Relaxed structures: Pnna SnWO4(110) on R-3m MgCN2(01-12)

1 cell of SnWO4(110) on 4 of MgCN2(01-12), with [001] along [01-1-1]; the film is strained by +1.7% and +0.4% in the plane and −0.4% along its normal. The learned potential PET-MAD placed the film on the substrate, for up to three pairs of terminations. DFT then relaxed up to 6 Å on each side of the interface, with the rest of the substrate held and the rest of the film rigid, and the same atoms of each slab alone.

The interface (28 C, 28 Mg, 56 N, 72 O, 18 Sn and 18 W atoms), relaxed in r2SCAN+rVV10:
220
Lattice="0 5.0642 0 -12.9714 0 0 0 0 56" pbc="T T F"
N -11.352 2.479 7.5
N -8.109 2.479 7.5
N -4.866 2.479 7.5
N -1.623 2.479 7.5
C -11.35 1.314 7.826
C -8.107 1.314 7.826
C -4.864 1.314 7.826
C -1.621 1.314 7.826
Mg -9.73 3.781 7.94
Mg -6.487 3.781 7.94
Mg -3.244 3.781 7.94
Mg -0.001 3.781 7.94
N -11.351 0.133 8.194
N -8.108 0.133 8.194
N -4.865 0.133 8.194
N -1.622 0.133 8.194
N -9.73 3.556 10.072
N -6.487 3.556 10.072
N -3.244 3.556 10.072
N -0.001 3.556 10.072
Mg -11.351 4.945 10.435
Mg -8.108 4.945 10.435
Mg -4.866 4.945 10.435
Mg -1.623 4.945 10.435
C -9.73 2.411 10.486
C -6.487 2.411 10.486
C -3.244 2.411 10.486
C -0.001 2.411 10.486
N -9.729 1.263 10.898
N -6.486 1.263 10.898
N -3.243 1.263 10.898
N -0.001 1.263 10.898
N -11.35 4.582 12.617
N -8.107 4.582 12.617
N -4.864 4.582 12.617
N -1.621 4.582 12.617
Mg -9.729 0.911 13.07
Mg -6.486 0.911 13.07
Mg -3.243 0.911 13.07
Mg 0 0.911 13.07
C -11.35 3.443 13.07
C -8.107 3.443 13.07
C -4.864 3.443 13.07
C -1.621 3.443 13.07
N -11.35 2.304 13.523
N -8.107 2.304 13.523
N -4.864 2.304 13.523
N -1.621 2.304 13.523
N -9.729 0.556 15.226
N -6.486 0.556 15.226
N -3.243 0.556 15.226
N 0 0.556 15.226
Mg -11.35 1.949 15.68
Mg -8.107 1.949 15.68
Mg -4.864 1.949 15.68
Mg -1.621 1.949 15.68
C -9.729 4.481 15.68
C -6.486 4.481 15.68
C -3.243 4.481 15.68
C 0 4.481 15.68
N -9.729 3.343 16.133
N -6.486 3.343 16.133
N -3.243 3.343 16.133
N 0 3.343 16.133
N -11.35 1.594 17.836
N -8.107 1.594 17.836
N -4.864 1.594 17.836
N -1.621 1.594 17.836
C -11.35 0.456 18.289
C -8.107 0.456 18.289
C -4.864 0.456 18.289
C -1.621 0.456 18.289
Mg -9.729 2.988 18.289
Mg -6.486 2.988 18.289
Mg -3.243 2.988 18.289
Mg 0 2.988 18.289
N -11.35 4.381 18.742
N -8.107 4.381 18.742
N -4.864 4.381 18.742
N -1.621 4.381 18.742
N -12.968 2.606 20.506
N -9.734 2.665 20.468
N -6.484 2.67 20.453
N -3.241 2.663 20.463
C -9.761 1.509 20.852
C -6.489 1.522 20.876
C -3.226 1.509 20.862
Mg -11.386 4.022 20.884
Mg -8.074 4.047 20.889
Mg -4.867 4.051 20.921
C -12.957 1.47 20.968
Mg -1.618 4.019 20.958
N -9.788 0.348 21.235
N -6.497 0.379 21.297
N -3.212 0.356 21.26
N -12.942 0.337 21.428
N -8.101 3.808 23.086
N -4.862 3.83 23.108
N -11.301 3.692 23.239
N -1.661 3.737 23.202
Mg -9.67 0.084 23.273
Mg -3.275 0.133 23.383
C -8.164 2.629 23.443
Mg -6.468 0.142 23.51
C -4.844 2.648 23.468
C -1.664 2.551 23.557
Mg -0.101 0.013 23.7
C -11.33 2.554 23.657
N -8.223 1.467 23.77
N -4.832 1.485 23.788
N -1.661 1.386 23.877
N -11.367 1.381 24.053
O -6.519 0.034 25.559
O -12.663 4.567 25.927
Sn -10.656 0.692 26.091
O -0.739 2.085 26.544
O -8.369 1.739 26.887
W -6.758 0.929 27.021
O -11.038 2.55 26.98
O -5.441 2.117 27.215
W -12.816 3.345 27.266
O -4.117 4.123 28.088
Sn -2.689 0.616 28.255
Sn -9.226 3.187 28.258
O -6.73 4.68 28.264
O -1.161 4.114 28.372
O -11.54 4.754 28.482
O -12.463 2.176 29.093
W -5.396 3.288 29.065
O -7.06 2.319 29.258
O -9.777 1.513 29.463
O -4.397 1.911 29.769
W -11.522 0.854 29.854
O -2.791 0.062 30.425
O -5.361 4.356 30.504
Sn -7.871 0.929 30.713
Sn -1.336 3.509 30.66
O -12.882 0.06 30.891
O -10.334 4.558 31.039
W -4.18 0.79 31.517
O -11.265 2.062 31.55
O -5.869 1.524 31.927
O -8.576 2.602 31.939
O -3.177 2.07 32.322
W -10.258 3.337 32.355
O -4.193 4.631 32.838
O -1.612 4.107 32.954
Sn -0.117 0.622 33.172
Sn -6.594 3.154 33.185
O -11.641 4.066 33.413
O -9.091 4.625 33.557
O -10.036 2.048 34.034
W -2.98 3.324 34.006
O -4.665 2.568 34.423
O -7.373 1.568 34.455
O -1.995 2.08 34.835
W -9.053 0.803 34.867
O -2.943 4.568 35.319
O -0.395 0.061 35.465
Sn -5.431 0.97 35.692
Sn -11.918 3.505 35.692
O -10.425 0.023 35.92
O -7.844 4.565 36.037
W -1.777 0.79 36.518
O -8.862 2.062 36.551
O -3.465 1.524 36.928
O -6.172 2.602 36.939
O -0.773 2.07 37.323
W -7.855 3.337 37.356
O -1.789 4.631 37.839
O -12.18 4.107 37.955
Sn -10.685 0.622 38.173
Sn -4.191 3.154 38.186
O -9.237 4.066 38.414
O -6.688 4.625 38.558
O -7.633 2.048 39.035
W -0.576 3.324 39.007
O -2.262 2.568 39.424
O -4.969 1.568 39.456
O -12.563 2.08 39.836
W -6.65 0.803 39.868
O -0.54 4.568 40.319
O -10.963 0.061 40.465
Sn -3.027 0.97 40.692
Sn -9.515 3.505 40.693
O -8.021 0.023 40.921
O -5.441 4.565 41.038
W -12.345 0.79 41.519
O -6.458 2.062 41.552
O -1.062 1.524 41.929
O -3.769 2.602 41.94
O -11.341 2.07 42.324
W -5.451 3.337 42.357
O -12.364 4.587 42.782
O -9.777 4.128 42.876
Sn -8.382 0.693 43.133
Sn -1.634 3.109 43.294
O -6.857 4.101 43.397
O -4.307 4.689 43.556
W -11.056 3.355 44.043
O -5.334 2.107 44.092
O -12.701 2.506 44.533
O -2.704 1.699 44.568
W -4.265 0.846 44.854
O -9.962 2.282 44.892
O -11.196 4.744 45.206
O -8.537 5.047 45.219
Sn -7.138 3.49 45.445
O -3.041 4.603 45.921
O -5.7 0.035 45.982
Sn -12.873 0.942 46.097
W -9.581 0.575 46.718
O -4.351 1.98 46.715
O -11.145 1.451 47.124
W -3.342 3.436 47.257
O -8.221 1.427 47.507
O -9.64 4.176 47.593
Sn -6.012 0.924 47.947
O -1.814 2.913 47.86
O -4.288 4.237 48.501

The strained slab of Pnna SnWO4(110) alone (72 O, 18 Sn and 18 W atoms), relaxed in r2SCAN+rVV10:
108
Lattice="0 5.0642 0 -12.9714 0 0 0 0 38.4" pbc="T T F"
O -6.476 0.231 7.618
Sn -10.639 0.983 7.945
O -0.63 2.487 8.507
O -12.262 4.887 8.645
O -8.511 1.493 9.125
W -6.769 0.896 9.158
O -10.959 2.543 9.23
O -5.54 2.168 9.454
W -12.691 3.414 9.614
O -4 4.015 10.424
O -6.596 4.616 10.355
Sn -9.173 3.141 10.492
Sn -2.642 0.552 10.579
O -1.068 4.096 10.729
O -11.373 4.477 11.071
O -12.491 1.951 11.198
W -5.383 3.255 11.319
O -7.1 2.357 11.552
O -9.801 1.565 11.76
O -4.438 1.834 12.037
W -11.496 0.809 12.171
O -2.77 0.043 12.739
O -5.357 4.332 12.754
Sn -7.862 0.95 12.989
Sn -1.302 3.506 13.007
O -12.88 0.073 13.246
O -10.276 4.604 13.408
W -4.179 0.779 13.816
O -11.264 2.051 13.848
O -5.868 1.513 14.225
O -8.575 2.591 14.237
O -3.176 2.059 14.62
W -10.257 3.326 14.653
O -4.192 4.62 15.136
O -1.612 4.096 15.252
Sn -0.117 0.611 15.471
Sn -6.593 3.143 15.483
O -11.64 4.055 15.712
O -9.09 4.614 15.855
O -10.036 2.037 16.332
W -2.979 3.313 16.304
O -4.665 2.557 16.722
O -7.372 1.557 16.753
O -1.995 2.069 17.133
W -9.053 0.792 17.166
O -2.943 4.557 17.617
O -0.394 0.05 17.763
Sn -5.43 0.959 17.99
Sn -11.918 3.494 17.99
O -10.424 0.012 18.218
O -7.843 4.554 18.336
W -1.776 0.779 18.817
O -8.861 2.051 18.849
O -3.465 1.513 19.226
O -6.172 2.591 19.238
O -0.773 2.059 19.621
W -7.854 3.326 19.654
O -1.789 4.62 20.137
O -12.18 4.096 20.253
Sn -10.685 0.611 20.472
Sn -4.19 3.143 20.484
O -9.237 4.055 20.713
O -6.687 4.614 20.856
O -7.632 2.037 21.333
W -0.576 3.313 21.305
O -2.261 2.557 21.723
O -4.969 1.557 21.754
O -12.563 2.069 22.134
W -6.649 0.792 22.167
O -0.539 4.557 22.618
O -10.962 0.05 22.764
Sn -3.027 0.959 22.991
Sn -9.514 3.494 22.991
O -8.021 0.012 23.219
O -5.44 4.554 23.337
W -12.344 0.779 23.818
O -6.458 2.051 23.85
O -1.062 1.513 24.227
O -3.768 2.591 24.239
O -11.341 2.059 24.622
W -5.451 3.326 24.655
O -12.364 4.576 25.08
O -9.776 4.117 25.174
Sn -8.381 0.682 25.431
Sn -1.633 3.098 25.593
O -6.856 4.09 25.695
O -4.306 4.678 25.854
W -11.056 3.344 26.341
O -5.333 2.096 26.39
O -12.701 2.495 26.831
O -2.704 1.688 26.866
W -4.264 0.835 27.152
O -9.961 2.271 27.19
O -11.195 4.733 27.504
O -8.537 5.036 27.518
Sn -7.138 3.479 27.743
O -3.04 4.592 28.22
O -5.7 0.024 28.28
Sn -12.873 0.931 28.396
W -9.581 0.564 29.017
O -4.351 1.969 29.014
O -11.144 1.44 29.422
W -3.341 3.425 29.555
O -8.221 1.416 29.805
O -9.639 4.165 29.891
Sn -6.012 0.913 30.246
O -1.813 2.901 30.158
O -4.287 4.226 30.799

The interface (28 C, 28 Mg, 56 N, 72 O, 18 Sn and 18 W atoms), relaxed in r2SCAN+rVV10:
220
Lattice="0 5.0642 0 -12.9714 0 0 0 0 56" pbc="T T F"
N -11.352 2.479 6.816
N -8.109 2.479 6.816
N -4.866 2.479 6.816
N -1.623 2.479 6.816
C -11.35 1.314 7.142
C -8.107 1.314 7.142
C -4.864 1.314 7.142
C -1.621 1.314 7.142
Mg -9.73 3.781 7.256
Mg -6.487 3.781 7.256
Mg -3.244 3.781 7.256
Mg -0.001 3.781 7.256
N -11.351 0.133 7.509
N -8.108 0.133 7.509
N -4.865 0.133 7.509
N -1.622 0.133 7.509
N -9.73 3.556 9.388
N -6.487 3.556 9.388
N -3.244 3.556 9.388
N -0.001 3.556 9.388
C -9.73 2.411 9.801
C -6.487 2.411 9.801
C -3.244 2.411 9.801
C -0.001 2.411 9.801
Mg -11.351 4.945 9.751
Mg -8.108 4.945 9.751
Mg -4.866 4.945 9.751
Mg -1.623 4.945 9.751
N -9.729 1.263 10.214
N -6.486 1.263 10.214
N -3.243 1.263 10.214
N -0.001 1.263 10.214
N -11.35 4.582 11.933
N -8.107 4.582 11.933
N -4.864 4.582 11.933
N -1.621 4.582 11.933
Mg -9.729 0.911 12.386
Mg -6.486 0.911 12.386
Mg -3.243 0.911 12.386
Mg 0 0.911 12.386
C -11.35 3.443 12.386
C -8.107 3.443 12.386
C -4.864 3.443 12.386
C -1.621 3.443 12.386
N -11.35 2.304 12.839
N -8.107 2.304 12.839
N -4.864 2.304 12.839
N -1.621 2.304 12.839
N -9.729 0.556 14.542
N -6.486 0.556 14.542
N -3.243 0.556 14.542
N 0 0.556 14.542
Mg -11.35 1.949 14.995
Mg -8.107 1.949 14.995
Mg -4.864 1.949 14.995
Mg -1.621 1.949 14.995
C -9.729 4.481 14.995
C -6.486 4.481 14.995
C -3.243 4.481 14.995
C 0 4.481 14.995
N -9.729 3.343 15.448
N -6.486 3.343 15.448
N -3.243 3.343 15.448
N 0 3.343 15.448
N -11.35 1.594 17.152
N -8.107 1.594 17.152
N -4.864 1.594 17.152
N -1.621 1.594 17.152
C -11.35 0.456 17.605
C -8.107 0.456 17.605
C -4.864 0.456 17.605
C -1.621 0.456 17.605
Mg -9.729 2.988 17.605
Mg -6.486 2.988 17.605
Mg -3.243 2.988 17.605
Mg 0 2.988 17.605
N -11.35 4.381 18.058
N -8.107 4.381 18.058
N -4.864 4.381 18.058
N -1.621 4.381 18.058
N -3.254 2.639 19.782
N -9.726 2.655 19.797
N -6.497 2.66 19.794
N -0.001 2.655 19.775
C -9.717 1.508 20.228
C -6.493 1.508 20.194
C -3.254 1.491 20.202
C -0.027 1.5 20.172
Mg -11.351 4.049 20.247
Mg -8.138 4.049 20.226
Mg -4.861 4.024 20.227
Mg -1.628 4.012 20.233
N -3.256 0.345 20.622
N -0.053 0.346 20.567
N -6.489 0.353 20.594
N -9.707 0.367 20.659
N -11.392 3.815 22.427
N -1.645 3.748 22.491
N -8.093 3.795 22.524
N -4.869 3.769 22.489
Mg -6.446 0.122 22.68
Mg -0.04 0.115 22.694
C -11.423 2.617 22.733
Mg -3.24 0.113 22.753
Mg -9.838 0.119 22.908
C -8.089 2.629 22.883
C -4.87 2.589 22.859
C -1.644 2.573 22.88
N -11.448 1.446 23.002
N -8.081 1.449 23.225
N -4.873 1.425 23.198
N -1.649 1.412 23.235
O -9.787 0.055 25.036
O -11.501 2.961 25.438
Sn -7.848 1.004 25.561
O -8.772 2.805 25.832
W -10.264 3.811 26.253
O -2.111 4.706 26.826
Sn -0.188 1.054 27.104
O -11.582 4.757 27.395
O -8.977 0.207 27.509
O -4.464 3.248 27.943
O -10.102 2.691 28.009
W -2.847 3.917 28.225
O -7.374 2.194 28.334
O -1.708 2.584 28.657
W -8.994 1.47 28.787
O -0.37 0.597 29.281
Sn -5.574 1.752 29.343
O -2.979 0.087 29.499
Sn -11.719 4.139 29.588
O -10.327 0.684 29.907
O -7.75 0.231 30.031
W -1.635 1.451 30.475
O -8.74 2.767 30.468
O -3.224 2.342 30.755
O -6.032 3.26 30.801
O -0.573 2.669 31.251
W -7.72 4.009 31.282
O -1.642 0.22 31.779
O -12.033 4.76 31.895
Sn -10.537 1.275 32.114
Sn -4.043 3.806 32.126
O -9.09 4.719 32.354
O -6.54 0.213 32.498
W -0.429 3.977 32.947
O -7.485 2.701 32.975
O -4.822 2.221 33.396
O -2.114 3.22 33.364
W -6.502 1.456 33.809
O -12.416 2.733 33.776
O -0.392 0.156 34.26
O -10.815 0.714 34.406
Sn -2.88 1.622 34.633
Sn -9.367 4.158 34.633
O -7.873 0.676 34.861
O -5.293 0.153 34.978
W -12.197 1.443 35.459
O -6.311 2.715 35.492
O -0.914 2.177 35.869
O -3.621 3.254 35.881
O -11.194 2.722 36.264
W -5.303 3.99 36.297
O -12.21 0.22 36.78
O -9.629 4.76 36.896
Sn -8.134 1.275 37.114
Sn -1.639 3.806 37.127
O -6.686 4.719 37.355
O -4.137 0.213 37.499
W -10.997 3.977 37.948
O -5.082 2.701 37.976
O -2.418 2.221 38.397
O -12.682 3.22 38.365
W -4.099 1.456 38.809
O -10.012 2.733 38.777
O -10.96 0.156 39.261
O -8.412 0.714 39.406
Sn -0.476 1.622 39.634
Sn -6.964 4.158 39.634
O -5.47 0.676 39.862
O -2.89 0.153 39.979
W -9.794 1.443 40.46
O -3.907 2.715 40.493
O -11.482 2.177 40.87
O -1.218 3.254 40.882
O -8.79 2.722 41.264
W -2.9 3.99 41.298
O -9.806 0.22 41.781
O -7.226 4.76 41.897
Sn -5.731 1.275 42.115
Sn -12.207 3.806 42.127
O -4.283 4.719 42.356
O -1.733 0.213 42.5
O -2.758 2.675 43.003
W -8.556 4.024 43.002
O -10.242 3.257 43.449
O -0.108 2.332 43.468
W -1.699 1.464 43.775
O -7.518 2.803 43.807
O -8.556 0.257 44.235
O -5.975 0.69 44.412
O -0.327 0.09 44.73
Sn -4.583 4.127 44.694
Sn -10.688 1.744 44.917
O -2.94 0.593 44.981
W -7.276 1.505 45.531
O -1.603 2.589 45.59
O -8.898 2.256 45.922
W -0.469 3.927 46.005
O -6.163 2.688 46.327
O -11.822 3.266 46.287
O -7.355 0.261 46.831
O -4.592 4.655 46.883
Sn -3.08 1.047 47.154
O -1.203 4.741 47.393
W -5.852 3.804 48.131
O -7.411 2.893 48.556
Sn -8.145 0.991 48.823
O -4.692 2.907 49.005
O -6.198 0.18 49.167

The strained slab of Pnna SnWO4(110) alone (72 O, 18 Sn and 18 W atoms), relaxed in r2SCAN+rVV10:
108
Lattice="0 5.0642 0 -12.9714 0 0 0 0 38.4" pbc="T T F"
O -10.148 0.149 7.178
O -11.656 2.882 7.357
Sn -8.208 0.958 7.517
O -8.926 2.859 7.784
W -10.483 3.771 8.219
O -2.143 4.71 8.934
Sn -0.262 1.02 9.184
O -8.97 0.237 9.5
O -11.727 4.634 9.473
O -10.165 2.657 10.005
O -4.499 3.239 10.012
W -2.887 3.899 10.319
O -7.421 2.219 10.396
O -1.748 2.558 10.735
W -9.044 1.482 10.81
O -0.419 0.56 11.362
Sn -5.636 1.738 11.404
O -3.034 0.062 11.596
Sn -11.751 4.1 11.662
O -10.356 0.664 11.923
O -7.785 0.226 12.088
W -1.676 1.432 12.548
O -8.797 2.773 12.505
O -3.264 2.327 12.825
O -6.082 3.241 12.866
O -0.61 2.649 13.322
W -7.766 4.001 13.333
O -1.683 0.198 13.847
O -12.074 4.738 13.963
Sn -10.578 1.254 14.181
Sn -4.084 3.785 14.193
O -9.131 4.697 14.422
O -6.581 0.192 14.565
O -7.526 2.679 15.043
W -0.47 3.955 15.015
O -2.155 3.199 15.432
O -4.862 2.2 15.463
O -12.457 2.711 15.844
W -6.543 1.435 15.876
O -0.433 0.135 16.327
O -10.856 0.692 16.473
Sn -2.921 1.601 16.7
Sn -9.408 4.136 16.701
O -7.914 0.654 16.928
O -5.334 0.132 17.046
W -12.238 1.421 17.527
O -6.351 2.693 17.559
O -0.955 2.155 17.936
O -3.662 3.233 17.948
O -11.235 2.701 18.331
W -5.344 3.968 18.364
O -12.251 0.198 18.848
O -9.67 4.738 18.963
Sn -8.175 1.254 19.182
Sn -1.68 3.785 19.194
O -6.727 4.697 19.423
O -4.178 0.192 19.566
O -5.123 2.679 20.044
W -11.038 3.955 20.015
O -12.723 3.199 20.433
O -2.459 2.2 20.464
O -10.053 2.711 20.845
W -4.14 1.435 20.877
O -11.001 0.135 21.328
O -8.453 0.692 21.474
Sn -0.517 1.601 21.701
Sn -7.005 4.136 21.702
O -5.511 0.654 21.929
O -2.931 0.132 22.047
W -9.835 1.421 22.528
O -3.948 2.693 22.56
O -11.523 2.155 22.937
O -1.259 3.233 22.949
O -8.831 2.701 23.332
W -2.941 3.968 23.365
O -9.847 0.198 23.848
O -7.267 4.738 23.964
Sn -5.772 1.254 24.183
Sn -12.248 3.785 24.195
O -4.324 4.697 24.424
O -1.774 0.192 24.567
O -2.799 2.654 25.071
W -8.596 4.002 25.069
O -0.148 2.31 25.536
O -10.283 3.235 25.516
W -1.74 1.442 25.843
O -7.559 2.782 25.874
O -8.597 0.235 26.303
O -6.016 0.669 26.48
O -0.368 0.069 26.798
Sn -4.624 4.105 26.762
O -2.981 0.572 27.049
Sn -10.729 1.722 26.985
W -7.317 1.484 27.599
O -1.644 2.567 27.657
O -8.939 2.234 27.989
W -0.509 3.905 28.072
O -6.204 2.667 28.395
O -11.863 3.244 28.354
O -7.396 0.239 28.899
O -4.633 4.634 28.951
Sn -3.121 1.026 29.222
O -1.244 4.72 29.46
W -5.893 3.782 30.199
O -7.452 2.872 30.624
Sn -8.186 0.97 30.89
O -4.733 2.886 31.072
O -6.239 0.158 31.235

The interface (28 C, 28 Mg, 56 N, 72 O, 18 Sn and 18 W atoms), relaxed in r2SCAN+rVV10:
220
Lattice="0 5.0642 0 -12.9714 0 0 0 0 57.6" pbc="T T F"
N -11.352 2.479 6.972
N -8.109 2.479 6.972
N -4.866 2.479 6.972
N -1.623 2.479 6.972
C -11.35 1.314 7.298
C -8.107 1.314 7.298
C -4.864 1.314 7.298
C -1.621 1.314 7.298
Mg -9.73 3.781 7.412
Mg -6.487 3.781 7.412
Mg -3.244 3.781 7.412
Mg -0.001 3.781 7.412
N -11.351 0.133 7.666
N -8.108 0.133 7.666
N -4.865 0.133 7.666
N -1.622 0.133 7.666
N -9.73 3.556 9.544
N -6.487 3.556 9.544
N -3.244 3.556 9.544
N -0.001 3.556 9.544
Mg -11.351 4.945 9.907
Mg -8.108 4.945 9.907
Mg -4.866 4.945 9.907
Mg -1.623 4.945 9.907
C -9.73 2.411 9.957
C -6.487 2.411 9.957
C -3.244 2.411 9.957
C -0.001 2.411 9.957
N -9.729 1.263 10.37
N -6.486 1.263 10.37
N -3.243 1.263 10.37
N -0.001 1.263 10.37
N -11.35 4.582 12.089
N -8.107 4.582 12.089
N -4.864 4.582 12.089
N -1.621 4.582 12.089
Mg -9.729 0.911 12.542
Mg -6.486 0.911 12.542
Mg -3.243 0.911 12.542
Mg 0 0.911 12.542
C -11.35 3.443 12.542
C -8.107 3.443 12.542
C -4.864 3.443 12.542
C -1.621 3.443 12.542
N -11.35 2.304 12.995
N -8.107 2.304 12.995
N -4.864 2.304 12.995
N -1.621 2.304 12.995
N -9.729 0.556 14.698
N -6.486 0.556 14.698
N -3.243 0.556 14.698
N 0 0.556 14.698
Mg -11.35 1.949 15.151
Mg -8.107 1.949 15.151
Mg -4.864 1.949 15.151
Mg -1.621 1.949 15.151
C -9.729 4.481 15.151
C -6.486 4.481 15.151
C -3.243 4.481 15.151
C 0 4.481 15.151
N -9.729 3.343 15.605
N -6.486 3.343 15.605
N -3.243 3.343 15.605
N 0 3.343 15.605
N -11.35 1.594 17.308
N -8.107 1.594 17.308
N -4.864 1.594 17.308
N -1.621 1.594 17.308
C -11.35 0.456 17.761
C -8.107 0.456 17.761
C -4.864 0.456 17.761
C -1.621 0.456 17.761
Mg -9.729 2.988 17.761
Mg -6.486 2.988 17.761
Mg -3.243 2.988 17.761
Mg 0 2.988 17.761
N -11.35 4.381 18.214
N -8.107 4.381 18.214
N -4.864 4.381 18.214
N -1.621 4.381 18.214
N -9.729 2.638 19.933
N -3.247 2.644 19.945
N -0.013 2.65 19.924
N -6.48 2.653 19.931
C -6.478 1.503 20.342
C -0.019 1.502 20.34
C -9.732 1.494 20.367
C -3.244 1.495 20.362
Mg -11.35 4.025 20.388
Mg -8.116 4.025 20.398
Mg -4.867 4.024 20.395
Mg -1.626 4.02 20.393
N -3.242 0.348 20.78
N -9.735 0.351 20.798
N -6.475 0.354 20.753
N -0.024 0.354 20.756
N -11.416 3.732 22.556
N -8.07 3.751 22.589
N -4.865 3.77 22.667
N -1.637 3.754 22.668
Mg -6.494 0.128 22.866
Mg -3.247 0.123 22.902
Mg -0.008 0.115 22.865
Mg -9.732 0.079 22.973
C -11.399 2.568 22.967
C -8.082 2.58 22.988
C -4.866 2.588 23.034
C -1.627 2.578 23.051
N -11.373 1.421 23.369
N -8.097 1.426 23.362
N -4.867 1.422 23.374
N -1.62 1.415 23.406
O -9.887 4.398 24.897
O -12.04 2.951 26.178
W -10.4 3.631 26.345
O -9.14 2.421 26.788
O -7.965 0.277 27.623
Sn -12.93 1.485 27.554
O -10.522 4.954 27.593
Sn -6.747 3.64 27.864
O -2.332 0.017 28.087
W -9.259 1.188 28.543
O -3.378 2.616 28.481
O -10.946 2.073 28.718
O -0.584 3.025 28.85
O -8.186 2.63 29.191
W -2.365 3.793 29.234
O -6.58 4.439 29.899
O -9.178 0.187 30.012
Sn -11.857 3.604 30.134
Sn -5.087 0.981 30.284
O -3.676 4.532 30.476
O -1.025 4.987 30.581
O -2.043 2.442 31.01
W -7.974 3.73 31.042
O -12.313 1.953 31.413
O -9.587 2.956 31.379
W -1.051 1.211 31.826
O -6.924 2.463 31.79
O -7.936 4.973 32.332
O -5.356 0.433 32.448
Sn -10.337 1.386 32.679
Sn -3.86 3.918 32.666
O -2.413 0.474 32.907
O -12.834 4.979 33.051
W -6.723 1.216 33.5
O -0.808 2.492 33.528
O -8.409 1.972 33.917
O -11.116 2.971 33.949
O -5.738 2.46 34.329
W -12.796 3.736 34.361
O -6.687 5.036 34.812
O -4.138 4.479 34.958
Sn -2.69 1.035 35.186
Sn -9.174 3.57 35.185
O -1.196 4.517 35.414
O -11.587 5.039 35.531
O -12.605 2.478 36.045
W -5.52 3.75 36.012
O -9.916 1.938 36.433
O -7.209 3.016 36.422
W -11.598 1.203 36.85
O -4.516 2.47 36.817
O -5.533 4.973 37.333
O -2.952 0.433 37.449
Sn -7.934 1.386 37.679
Sn -1.457 3.918 37.667
O -0.009 0.474 37.908
O -10.431 4.979 38.051
W -4.32 1.216 38.501
O -11.376 2.492 38.529
O -6.005 1.972 38.918
O -8.713 2.971 38.95
O -3.335 2.46 39.33
W -10.393 3.736 39.362
O -4.283 5.036 39.813
O -1.734 4.479 39.959
Sn -0.287 1.035 40.187
Sn -6.771 3.57 40.186
O -11.764 4.517 40.415
O -9.184 5.039 40.532
O -10.201 2.478 41.046
W -3.116 3.75 41.013
O -7.512 1.938 41.434
O -4.805 3.016 41.423
O -2.113 2.47 41.817
W -9.194 1.203 41.851
O -3.129 4.973 42.334
O -0.549 0.433 42.45
Sn -5.53 1.386 42.68
Sn -12.025 3.918 42.668
O -10.577 0.474 42.909
O -8.027 4.979 43.052
W -1.88 1.214 43.535
O -8.987 2.461 43.569
O -3.606 1.94 43.932
O -6.335 2.963 43.957
O -0.908 2.506 44.251
W -7.953 3.719 44.321
O -1.861 5.054 44.842
O -12.207 4.522 44.889
Sn -10.843 1.002 45.134
Sn -4.06 3.61 45.204
O -6.715 0.169 45.39
O -9.309 4.412 45.484
W -0.547 3.75 46.11
O -7.699 2.618 46.185
O -2.353 3.051 46.477
O -4.949 2.054 46.59
O -12.562 2.419 46.685
W -6.641 1.19 46.841
O -0.425 4.901 47.378
Sn -9.133 3.628 47.523
Sn -3.032 1.431 47.684
O -7.946 0.292 47.756
O -5.374 5.024 47.893
O -6.755 2.471 48.596
O -3.864 2.821 49.148
W -5.459 3.633 49.085
O -5.835 4.262 50.622

The strained slab of Pnna SnWO4(110) alone (72 O, 18 Sn and 18 W atoms), relaxed in r2SCAN+rVV10:
108
Lattice="0 5.0642 0 -12.9714 0 0 0 0 40.32" pbc="T T F"
O -10.11 4.243 7.215
O -12.069 2.829 8.711
W -10.473 3.638 8.761
O -9.161 2.495 9.257
O -10.549 5.059 9.934
O -7.978 0.302 10.08
Sn -12.902 1.454 10.17
Sn -6.798 3.641 10.338
O -2.523 4.863 10.443
W -9.289 1.195 10.993
O -3.347 2.397 11.195
O -10.978 2.078 11.252
O -0.591 3.054 11.387
O -8.225 2.627 11.666
W -2.402 3.748 11.743
O -9.213 0.174 12.448
O -6.622 4.436 12.368
Sn -5.094 1.008 12.737
Sn -11.855 3.608 12.655
O -3.716 4.538 12.949
O -1.11 0.018 12.995
W -7.994 3.739 13.522
O -2.024 2.535 13.602
O -12.311 1.945 13.909
O -9.614 2.967 13.859
W -1.067 1.225 14.318
O -6.952 2.472 14.273
O -7.954 4.98 14.815
O -5.374 0.441 14.931
Sn -3.878 3.925 15.15
Sn -10.355 1.394 15.162
O -2.431 0.481 15.391
O -12.852 4.987 15.534
W -6.741 1.223 15.983
O -0.826 2.499 16.011
O -8.427 1.98 16.401
O -11.134 2.979 16.432
O -5.757 2.467 16.812
W -12.815 3.744 16.845
O -6.705 5.044 17.296
O -4.156 4.486 17.442
Sn -2.708 1.042 17.669
Sn -9.192 3.578 17.669
O -1.214 4.524 17.897
O -11.605 5.047 18.015
O -12.623 2.486 18.528
W -5.538 3.757 18.496
O -9.934 1.946 18.917
O -7.227 3.023 18.905
W -11.616 1.21 19.333
O -4.535 2.478 19.3
O -5.551 4.98 19.816
O -2.97 0.441 19.932
Sn -7.952 1.394 20.163
Sn -1.475 3.925 20.151
O -0.027 0.481 20.392
O -10.449 4.987 20.535
W -4.338 1.223 20.984
O -11.394 2.499 21.012
O -6.023 1.98 21.402
O -8.731 2.979 21.433
O -3.353 2.467 21.813
W -10.411 3.744 21.846
O -4.301 5.044 22.297
O -1.753 4.486 22.443
Sn -0.305 1.042 22.67
Sn -6.789 3.578 22.67
O -11.783 4.524 22.898
O -9.202 5.047 23.016
O -10.22 2.486 23.529
W -3.135 3.757 23.497
O -7.53 1.946 23.918
O -4.823 3.023 23.906
W -9.213 1.21 24.334
O -2.131 2.478 24.301
O -3.147 4.98 24.817
O -0.567 0.441 24.933
Sn -5.548 1.394 25.164
Sn -12.043 3.925 25.152
O -10.595 0.481 25.393
O -8.046 4.987 25.536
W -1.898 1.221 26.018
O -9.005 2.469 26.053
O -3.624 1.948 26.416
O -6.354 2.97 26.441
O -0.927 2.514 26.735
W -7.971 3.727 26.804
O -1.88 5.061 27.325
O -12.225 4.53 27.372
Sn -10.861 1.01 27.617
Sn -4.078 3.618 27.688
O -6.734 0.177 27.873
O -9.327 4.42 27.967
W -0.565 3.758 28.593
O -7.718 2.626 28.669
O -2.372 3.059 28.96
O -4.968 2.061 29.074
O -12.581 2.427 29.169
W -6.659 1.197 29.324
O -0.444 4.909 29.861
Sn -9.151 3.635 30.006
O -7.964 0.299 30.239
Sn -3.05 1.438 30.168
O -5.392 5.032 30.376
O -6.774 2.479 31.079
O -3.882 2.829 31.631
W -5.477 3.64 31.568
O -5.853 4.269 33.106
